Relaxed surfaces of SnO2 (P42/mnm)

Miller indices refer to the conventional cell with roughly a = 4.7 Å, c = 3.2 Å. A slab's termination, or an adsorbate's site, needn't be the most stable one. Unless it was free, the lattice is the bulk crystal's, which may come from another functional.

A (100) slab (8 O and 4 Sn atoms), relaxed in r2SCAN+rVV10:
12
Lattice="3.1985 0 0 0 4.7449 0 0 0 23.2408" pbc="T T F"
O 0 3.103 7.002
Sn 1.599 2.493 8.031
O 0 1.383 8.887
O 1.599 3.828 9.55
Sn 0 0.058 10.434
O 1.599 0.998 11.335
O 0 3.371 11.905
Sn 1.599 2.431 12.807
O 0 1.455 13.69
O 1.599 3.755 14.353
Sn 0 0.12 15.21
O 1.599 0.731 16.239

A (100) slab with CO added as an adsorbate (1 C, 17 O and 8 Sn atoms), relaxed in r2SCAN+rVV10 with the first 14 atoms held:
26
Lattice="3.1985 4.7449 0 -3.1985 4.7449 0 0 0 23.2408" pbc="T T F"
O 0 3.103 5.752
O 0 7.848 5.752
Sn -1.599 2.493 6.781
Sn 1.599 2.493 6.781
O 0 1.383 7.637
O 0 6.128 7.637
O -1.599 3.828 8.3
O 1.599 3.828 8.3
Sn 0 0.058 9.184
Sn 0 4.803 9.184
O -1.599 5.743 10.085
O 1.599 5.743 10.085
O 0 3.371 10.655
O 0 8.115 10.655
Sn -1.605 2.429 11.557
Sn 1.605 2.429 11.557
O 0 1.466 12.427
O 0 6.189 12.449
O -1.608 3.759 13.103
O 1.607 3.759 13.104
Sn 0 0.128 13.928
Sn 0 4.831 13.982
O -1.618 5.517 14.971
O 1.618 5.519 14.969
C -0.005 3.135 15.858
O -0.009 2.738 16.907

A (100) slab (16 O and 8 Sn atoms), relaxed in HSE06+D4 with the first 14 atoms held:
24
Lattice="3.1985 4.7449 0 -3.1985 4.7449 0 0 0 23.2408" pbc="T T F"
O 0 3.103 5.752
O 0 7.848 5.752
Sn -1.599 2.493 6.781
Sn 1.599 2.493 6.781
O 0 1.383 7.637
O 0 6.128 7.637
O -1.599 3.828 8.3
O 1.599 3.828 8.3
Sn 0 0.058 9.184
Sn 0 4.803 9.184
O -1.599 5.743 10.085
O 1.599 5.743 10.085
O 0 3.371 10.655
O 0 8.115 10.655
Sn -1.599 2.433 11.545
Sn 1.599 2.433 11.545
O 0 1.46 12.418
O 0 6.205 12.418
O -1.599 3.755 13.082
O 1.599 3.755 13.082
Sn 0 0.123 13.925
Sn 0 4.868 13.925
O -1.599 5.465 14.946
O 1.599 5.465 14.946

A (100) slab with CO added as an adsorbate (1 C, 17 O and 8 Sn atoms), relaxed in HSE06+D4 with the first 14 atoms held:
26
Lattice="3.1985 4.7449 0 -3.1985 4.7449 0 0 0 23.2408" pbc="T T F"
O 0 3.103 5.752
O 0 7.848 5.752
Sn -1.599 2.493 6.781
Sn 1.599 2.493 6.781
O 0 1.383 7.637
O 0 6.128 7.637
O -1.599 3.828 8.3
O 1.599 3.828 8.3
Sn 0 0.058 9.184
Sn 0 4.803 9.184
O -1.599 5.743 10.085
O 1.599 5.743 10.085
O 0 3.371 10.655
O 0 8.115 10.655
Sn -1.604 2.432 11.545
Sn 1.604 2.432 11.545
O 0 1.472 12.406
O 0 6.198 12.43
O -1.607 3.761 13.079
O 1.607 3.761 13.079
Sn 0 0.13 13.892
Sn 0 4.838 13.948
O -1.618 5.502 14.928
O 1.619 5.502 14.928
C 0 3.139 15.898
O 0.001 2.736 16.939
